Relaxed point defects in B2GeO4 (Ama2)

Each is one defect in a periodic cell, named by the atoms that it adds and removes. Nearby atoms may have rearranged, and its site needn't be the most stable one. Unless it was free, the lattice is the bulk crystal's, which may come from another functional.

F in place of one O atom (B32FGe16O63, charge +1), loosely relaxed in r2SCAN:
112
Lattice="-7.3346 -7.9905 0 7.3346 -7.9905 0 -7.3346 0 8.6567" pbc="T T T"
B -3.264 -9.337 -0.001
B -0.404 -9.328 0.01
B 0.42 -6.672 0.009
B 3.275 -6.642 0.006
F -0.046 -15.716 0.281
O -3.714 -7.994 0.367
O 0.02 -8.002 0.426
O 3.706 -7.989 0.386
O 5.481 -9.486 0.505
O -1.836 -9.419 0.524
O -5.475 -6.482 0.524
O 1.841 -6.547 0.531
O -0.34 -13.456 0.728
O -4.054 -10.366 0.714
O 0.38 -10.371 0.733
O 3.24 -10.344 0.713
O -3.225 -5.64 0.719
O -0.391 -5.639 0.73
O 4.068 -5.624 0.727
O 0.346 -2.415 0.739
B -4.078 -10.638 2.15
Ge -1.813 -8.311 2.096
Ge 1.84 -7.669 2.103
Ge -5.446 -7.632 2.082
Ge -1.839 -0.364 2.104
B -3.257 -13.331 2.156
B -0.391 -13.283 2.182
B 0.41 -10.613 2.178
B -0.4 -5.361 2.177
B -3.245 -5.338 2.17
B 0.401 -2.678 2.175
B -4.081 -2.643 2.158
O -3.679 -11.985 2.539
O -3.67 -3.994 2.5
O 0.005 -11.948 2.612
O 0.006 -4.021 2.564
O -1.821 -13.43 2.679
O -5.513 -10.521 2.669
O 1.844 -10.518 2.689
O -1.835 -5.448 2.697
O -7.752 -9.648 2.886
O -3.281 -9.611 2.885
O -0.383 -9.588 2.901
O -4.056 -6.362 2.893
O 0.388 -6.381 2.899
O 3.283 -6.364 2.893
O -6.924 -6.339 2.87
O -3.258 -1.63 2.885
Ge -5.491 -11.657 4.234
Ge -5.521 -3.695 4.226
B -4.077 -14.632 4.326
Ge -1.828 -12.319 4.26
B -3.25 -9.352 4.316
B -7.736 -9.345 4.319
B -0.401 -9.34 4.348
B -6.921 -6.652 4.297
B -4.056 -6.629 4.348
B 0.401 -6.636 4.339
Ge -1.815 -4.3 4.25
B -3.267 -1.349 4.335
O -11.046 -8.003 4.708
O -7.298 -8.006 4.664
O -3.578 -7.969 4.728
O -0.008 -7.984 4.739
O -5.484 -6.555 4.844
O -1.829 -9.475 4.853
O -9.169 -9.417 4.85
O 1.826 -6.516 4.857
O -3.262 -13.624 5.049
O -6.944 -10.35 5.049
O -4.083 -10.34 5.042
O -7.738 -5.671 5.036
O 0.412 -10.365 5.056
O -3.276 -5.602 5.066
O -0.407 -5.603 5.053
O -4.046 -2.379 5.052
Ge -5.525 -15.637 6.407
Ge -9.18 -8.299 6.416
Ge -1.917 -8.293 6.366
Ge -5.534 -7.697 6.394
B -7.761 -13.281 6.481
B -3.258 -13.322 6.473
B -6.958 -10.607 6.484
B -4.089 -10.641 6.472
B -7.691 -5.392 6.467
B -3.273 -5.357 6.507
B -6.889 -2.728 6.473
B -4.083 -2.615 6.48
O -3.654 -11.975 6.85
O -7.121 -4.118 6.805
O -7.473 -11.905 6.86
O -3.739 -4.003 6.905
O -5.522 -10.561 6.999
O -1.848 -5.452 7.029
O -9.134 -5.423 6.992
O -5.492 -2.482 7.021
O -6.877 -14.197 7.22
O -10.586 -9.619 7.214
O -7.714 -9.558 7.222
O -3.317 -9.596 7.206
O -11.373 -6.357 7.209
O -6.951 -6.448 7.216
O -4.061 -6.378 7.225
O -7.841 -1.884 7.238
Ge -9.158 -12.24 8.549
Ge -5.338 -3.773 8.463
B -6.859 -14.403 8.643
Ge -5.498 -11.632 8.583
B -3.316 -9.331 8.634
B -11.392 -6.641 8.63
Ge -9.166 -4.437 8.593
B -8.007 -1.973 8.598

F in place of one O atom (B32FGe16O63, charge -1), loosely relaxed in r2SCAN:
112
Lattice="-7.3346 -7.9905 0 7.3346 -7.9905 0 -7.3346 0 8.6567" pbc="T T T"
Ge 1.859 -11.603 0.018
B -3.238 -9.334 0.014
B -0.404 -9.296 0.027
B 4.058 -9.333 0.043
B -4.117 -6.691 0.031
B 0.41 -6.675 0.024
B 3.262 -6.662 0.022
O -3.556 -7.968 0.356
O -0.013 -7.98 0.445
O 3.578 -8.028 0.373
O -5.576 -6.696 0.433
O 5.505 -9.438 0.502
O -1.825 -9.471 0.558
O 1.829 -6.524 0.552
O -0.307 -13.406 0.721
O -4.072 -10.336 0.731
O -0.418 -5.658 0.727
O 4.079 -5.668 0.735
O 0.332 -2.487 0.744
O 3.283 -10.382 0.769
O 0.407 -10.316 0.75
O -3.338 -5.612 0.757
Ge -8.558 -8.114 2.025
Ge -5.998 -7.894 2.045
Ge -1.931 -8.258 2.079
Ge 1.939 -7.724 2.079
B -3.243 -13.362 2.16
B -0.384 -13.201 2.176
B -4.082 -10.638 2.167
B 0.37 -10.554 2.209
B -3.297 -5.363 2.227
B -0.382 -5.412 2.186
B 0.399 -2.777 2.196
B -4.065 -2.627 2.231
O -3.673 -12 2.524
O 0.194 -4.148 2.549
O -0.203 -11.828 2.582
O -3.694 -4.001 2.617
O -1.82 -13.466 2.688
O 1.793 -10.584 2.7
O -5.508 -10.519 2.695
O -1.811 -5.37 2.663
O -7.849 -9.894 2.934
O -3.267 -9.642 2.91
O -0.358 -9.499 2.926
O 0.335 -6.472 2.898
O -3.97 -6.356 2.949
O 3.278 -6.376 2.903
O -6.811 -6.096 2.908
O -3.359 -1.641 2.939
Ge -1.818 -12.314 4.245
Ge -1.887 -4.279 4.23
B -4.074 -14.645 4.335
Ge -5.506 -11.65 4.273
B -7.779 -9.382 4.295
B -3.254 -9.365 4.338
B -6.887 -6.593 4.277
B -4.053 -6.644 4.312
B 0.371 -6.643 4.331
Ge -5.462 -3.69 4.258
B -3.27 -1.352 4.302
B -0.41 -9.318 4.364
O -7.358 -7.976 4.361
O -11.018 -8.002 4.756
O -3.608 -7.992 4.758
O -0.073 -7.956 4.804
O 1.817 -6.544 4.826
O -9.168 -9.454 4.879
O -1.838 -9.496 4.866
O -5.492 -6.548 4.874
O -0.401 -5.555 5.018
O -3.283 -13.629 5.068
O -4.076 -10.356 5.08
O 0.411 -10.347 5.073
O -6.885 -10.249 5.082
O -7.752 -5.689 5.068
O -3.26 -5.613 5.093
O -4.063 -2.389 5.085
Ge -5.538 -15.56 6.442
B -7.752 -13.185 6.427
Ge -9.25 -8.289 6.388
Ge -1.928 -8.296 6.381
Ge -5.46 -7.674 6.413
B -3.268 -13.34 6.493
B -4.087 -10.66 6.514
B -6.975 -10.541 6.504
B -7.697 -5.403 6.492
B -3.239 -5.366 6.519
B -6.898 -2.731 6.479
B -4.083 -2.625 6.505
O -7.655 -11.78 6.779
O -7.12 -4.126 6.812
O -3.66 -11.999 6.885
O -3.697 -4.007 6.918
O -5.541 -10.609 7.038
O -1.817 -5.493 7.038
O -9.145 -5.434 7.03
O -5.489 -2.493 7.048
O -6.709 -13.897 7.147
O -10.582 -9.621 7.226
O -3.32 -9.635 7.248
O -7.69 -9.487 7.241
O -6.95 -6.451 7.231
O -11.379 -6.374 7.234
O -4.061 -6.381 7.233
O -7.844 -1.908 7.245
F -0.333 -7.52 8.37
B -6.87 -14.328 8.521
Ge -9.15 -12.232 8.527
Ge -5.373 -3.767 8.503
B -8.029 -1.988 8.606
Ge -9.224 -4.454 8.651

F in place of one O atom (B32FGe16O63, atomic moments summing to 0.7 μB), loosely relaxed in r2SCAN:
112
Lattice="-7.3346 -7.9905 0 7.3346 -7.9905 0 -7.3346 0 8.6567" pbc="T T T"
B -0.407 -9.307 0.014
B -4.064 -6.668 0.013
B 0.407 -6.642 0.006
B 3.278 -6.646 0.008
F -0.13 -15.699 0.246
O -3.778 -8.054 0.368
O -0.005 -7.968 0.435
O 3.691 -8.002 0.38
O 5.47 -9.507 0.481
O -1.842 -9.406 0.523
O -5.521 -6.524 0.522
O 1.843 -6.539 0.527
O -0.35 -13.438 0.73
O -4.034 -10.402 0.717
O 3.224 -10.354 0.716
O 0.376 -10.342 0.728
O -0.37 -5.582 0.728
O 4.076 -5.635 0.734
O 0.394 -2.395 0.738
O -3.29 -5.749 0.776
Ge -1.796 -0.375 2.045
Ge -1.839 -8.308 2.102
Ge 1.838 -7.652 2.099
Ge -5.464 -7.649 2.091
B -3.246 -13.338 2.163
B -0.392 -13.27 2.183
B -4.068 -10.655 2.155
B 0.408 -10.596 2.163
B -3.274 -5.383 2.152
B -0.413 -5.347 2.178
B -4.086 -2.653 2.159
B 0.415 -2.673 2.158
O -3.674 -11.996 2.547
O -3.707 -4.019 2.513
O 0.003 -11.932 2.6
O -0.027 -4.002 2.572
O -1.816 -13.428 2.689
O -5.506 -10.537 2.675
O 1.839 -10.496 2.683
O -1.846 -5.471 2.698
O -7.74 -9.639 2.875
O -3.275 -9.627 2.892
O -0.388 -9.566 2.884
O -4.087 -6.384 2.917
O 0.396 -6.361 2.899
O 3.293 -6.363 2.905
O -6.919 -6.317 2.877
O -3.247 -1.644 2.872
Ge -5.502 -11.653 4.249
Ge -1.846 -4.315 4.232
Ge -5.51 -3.702 4.197
B -4.064 -14.63 4.338
Ge -1.834 -12.334 4.278
B -7.731 -9.329 4.309
B -3.263 -9.335 4.333
B -0.395 -9.318 4.324
B -6.927 -6.64 4.307
B 0.41 -6.621 4.34
B -3.254 -1.351 4.314
B -4.086 -6.65 4.353
O -11.036 -8.004 4.702
O -7.288 -7.999 4.653
O -3.709 -8.007 4.715
O 0.014 -7.972 4.729
O -9.158 -9.41 4.842
O -1.826 -9.432 4.851
O -5.51 -6.506 4.877
O 1.841 -6.5 4.864
O -4.061 -10.369 5.05
O -6.937 -10.332 5.049
O 0.428 -10.341 5.014
O -7.771 -5.682 5.047
O -4.03 -2.379 5.036
O -3.245 -13.625 5.083
O -3.265 -5.642 5.065
O -0.395 -5.59 5.051
Ge -5.504 -15.611 6.432
Ge -9.181 -8.292 6.416
Ge -5.5 -7.683 6.402
B -6.86 -2.707 6.423
B -7.76 -13.272 6.477
B -3.246 -13.308 6.521
B -6.959 -10.592 6.488
B -4.101 -10.64 6.478
Ge -1.754 -8.396 6.49
B -7.683 -5.361 6.472
B -3.26 -5.369 6.498
B -4.067 -2.625 6.464
O -7.019 -4.115 6.723
O -7.487 -11.888 6.847
O -3.738 -11.991 6.88
O -3.712 -4.008 6.869
O -5.532 -10.535 7.009
O -1.839 -5.469 7.029
O -9.111 -5.276 7.013
O -5.466 -2.456 7.006
O -6.864 -14.173 7.22
O -10.561 -9.635 7.208
O -3.304 -9.628 7.213
O -7.715 -9.538 7.222
O -11.334 -6.377 7.236
O -6.971 -6.428 7.224
O -4.061 -6.375 7.229
O -7.811 -1.881 7.191
Ge -9.163 -12.242 8.539
Ge -5.399 -3.739 8.475
B -6.89 -14.41 8.647
Ge -5.456 -11.659 8.57
B -3.308 -9.351 8.644
Ge -9.083 -4.252 8.635
B -8.102 -2.293 8.551
B -10.606 -9.357 8.654
